Relaxed structures from a DFT study of the aqueous equilibrium [WO2(C2O4)(OH)(H2O)]⁻ ⇌ [WO2(C2O4)(OH)2]²⁻ + H⁺; ligand, in any protonation state: oxalate

They can include metastable forms and fragments. Learned potentials proposed many of the starting structures.

A dissolved species (2 C, 2 H, 8 O and 1 W atoms, charge -2, singlet), relaxed in B3LYP-D4 in a continuum of water:
13
pbc="F F F"
W 1.105 0.476 -0.744
O 0.283 -1.283 0.365
C -0.873 -1.224 0.914
O -1.427 -2.134 1.534
C -1.585 0.158 0.742
O -0.908 1.01 0.065
O -2.698 0.348 1.237
O 1.673 0.911 1.089
O -0.053 -0.207 -2.179
O 1.368 2.107 -1.317
O 2.485 -0.453 -1.279
H 1.604 0.194 1.736
H -0.973 0.098 -2.163

A dissolved species (2 C, 7 O and 1 W atoms, charge -2, singlet), relaxed in B3LYP-D4 in a continuum of water:
10
pbc="F F F"
W 0.432 1.397 -0.442
O -1.237 0.246 0.113
C -1.159 -1.009 0.447
O -2.105 -1.704 0.784
C 0.293 -1.556 0.374
O 1.127 -0.655 0.007
O 0.544 -2.727 0.65
O -0.704 2.739 -0.634
O 1.606 2.003 0.722
O 1.204 1.267 -2.02

A dissolved species (2 C, 2 H, 8 O and 1 W atoms, charge -2, singlet), relaxed in B3LYP-D4 in a continuum of water:
13
pbc="F F F"
W 1.076 0.615 -0.671
O 0.229 -1.199 0.264
C -0.942 -1.193 0.791
O -1.487 -2.152 1.34
C -1.677 0.184 0.689
O -0.994 1.095 0.111
O -2.817 0.307 1.15
O 1.521 1.016 1.2
O 0.001 -0.028 -2.185
O 1.244 2.253 -1.252
O 2.566 -0.205 -1.085
H 1.538 0.269 1.817
H -0.258 -0.962 -2.169

A dissolved species (2 C, 2 H, 8 O and 1 W atoms, charge -2, singlet), relaxed in B3LYP-D4 in a continuum of water:
13
pbc="F F F"
W 1.353 0.504 -0.032
O 0.007 -0.815 -1.129
C -1.242 -0.536 -1.268
O -2.063 -1.201 -1.895
C -1.655 0.78 -0.543
O -0.675 1.349 0.059
O -2.816 1.185 -0.582
O 1.77 1.492 1.378
O 2.551 -0.801 -0.034
O 0.195 -0.826 1.639
O 1.804 1.494 -1.418
H 0.712 -0.879 2.46
H 0.058 -1.747 1.364

A dissolved species (2 C, 2 H, 8 O and 1 W atoms, charge -2, singlet), relaxed in B3LYP-D4 in a continuum of water:
13
pbc="F F F"
W 0.619 -1.269 -0.267
O -1.112 -0.125 -0.952
C -1.779 0.618 -0.144
O -2.769 1.288 -0.429
C -1.214 0.598 1.308
O -0.183 -0.159 1.435
O -1.743 1.254 2.203
O 2.116 -1.477 0.658
O 1.113 -1.423 -1.962
O 1.388 1.034 -0.527
O -0.301 -2.737 0.057
H 1.714 1.186 -1.429
H 2.149 1.213 0.049

A dissolved species (2 C, 2 H, 8 O and 1 W atoms, charge -2, singlet), relaxed in B3LYP-D4 in a continuum of water:
13
pbc="F F F"
W 1.701 -0.835 0.043
O 0.009 0.835 -0.5
C -1.159 1.255 -0.268
O -1.661 2.303 -0.706
C -2.086 0.398 0.661
O -3.028 0.925 1.235
O -1.842 -0.881 0.784
O 0.261 -1.896 -0.144
O 1.686 -0.031 1.61
O 3.049 -1.955 0.118
O 2.34 0.209 -1.466
H 1.711 0.915 -1.699
H -0.98 -1.243 0.331

A dissolved species with 12 outer waters (2 C, 26 H, 20 O and 1 W atoms, charge -2, singlet), relaxed in B3LYP-D4 in a continuum of water:
49
pbc="F F F"
W 0.757 1.837 -0.316
O 0.621 -0.13 0.734
C -0.366 -0.386 1.485
O -0.569 -1.468 2.067
C -1.381 0.783 1.628
O -1.074 1.815 0.944
O -2.385 0.657 2.338
O 1.628 2.261 1.373
O -0.471 0.902 -1.534
O 0.432 3.487 -0.769
O 2.183 1.351 -1.229
H 2.103 1.524 1.842
H -1.458 0.915 -1.391
O 0.991 -3.159 0.569
H 0.418 -2.683 1.217
H 0.833 -4.104 0.716
O -4.398 1.868 0.861
H -5.24 1.432 1.061
H -3.761 1.502 1.518
O -2.959 -2.018 -1.059
H -1.998 -2.066 -1.277
H -3.017 -2.248 -0.103
O -0.11 0.768 -4.225
H -0.251 0.801 -3.245
H -0.07 -0.177 -4.435
O 3.446 -1.893 1.072
H 3.637 -1.52 0.178
H 2.614 -2.401 0.942
O 3.808 -0.821 -1.445
H 3.235 -0.018 -1.394
H 4.697 -0.482 -1.632
O -0.25 -1.919 -1.711
H -0.197 -0.947 -1.578
H 0.225 -2.32 -0.953
O 0.168 3.588 3.288
H -0.749 3.353 3.081
H 0.692 3.115 2.597
O -3.09 -2.579 1.68
H -2.228 -2.183 1.937
H -2.992 -3.527 1.857
O 2.964 0.281 2.666
H 3.14 -0.508 2.087
H 3.837 0.569 2.972
O -3.147 0.71 -1.381
H -3.174 -0.266 -1.227
H -3.608 1.112 -0.61
O 2.451 1.897 -3.983
H 2.491 1.787 -3.011
H 1.576 1.505 -4.201

A dissolved species with 12 outer waters (2 C, 26 H, 20 O and 1 W atoms, charge -2, singlet), relaxed in B3LYP-D4 in a continuum of water:
49
pbc="F F F"
W 0.451 1.052 -0.326
O -0.813 -0.312 0.781
C -1.598 0.094 1.705
O -2.192 -0.637 2.5
C -1.742 1.647 1.748
O -0.989 2.251 0.915
O -2.532 2.183 2.534
O 1.426 1.058 1.346
O -1.14 0.912 -1.493
O 1.083 2.542 -0.986
O 1.38 -0.24 -1.105
H 1.556 0.188 1.82
H -0.984 1.278 -2.401
O -0.354 -2.981 2.086
H -0.238 -2.97 1.108
H -1.048 -2.313 2.251
O 3.438 -1.75 0.132
H 3.236 -2.65 -0.211
H 2.828 -1.165 -0.365
O 1.76 3.497 2.643
H 1.65 2.603 2.248
H 1.54 4.1 1.901
O 2.574 -4.236 -0.884
H 1.654 -3.879 -0.874
H 2.578 -4.938 -0.216
O 0.231 -2.839 -0.67
H -0.508 -2.668 -1.298
H 0.7 -1.978 -0.683
O 1.944 -1.346 2.446
H 1.151 -1.926 2.371
H 2.515 -1.599 1.681
O 1.067 4.987 0.32
H 1.799 5.513 -0.035
H 1.06 4.167 -0.224
O 0.886 -0.764 -3.769
H 1.663 -1.05 -4.272
H 1.2 -0.617 -2.846
O -1.541 -1.695 -2.512
H -1.516 -0.822 -2.06
H -0.821 -1.606 -3.166
O -3.778 0.782 -0.754
H -3.857 -0.02 -0.216
H -2.824 0.823 -0.999
O -4.407 1.106 4.257
H -3.707 1.402 3.629
H -4.302 0.144 4.295
O -0.553 1.564 -4.085
H 0.044 0.778 -4.114
H 0.035 2.33 -4.155
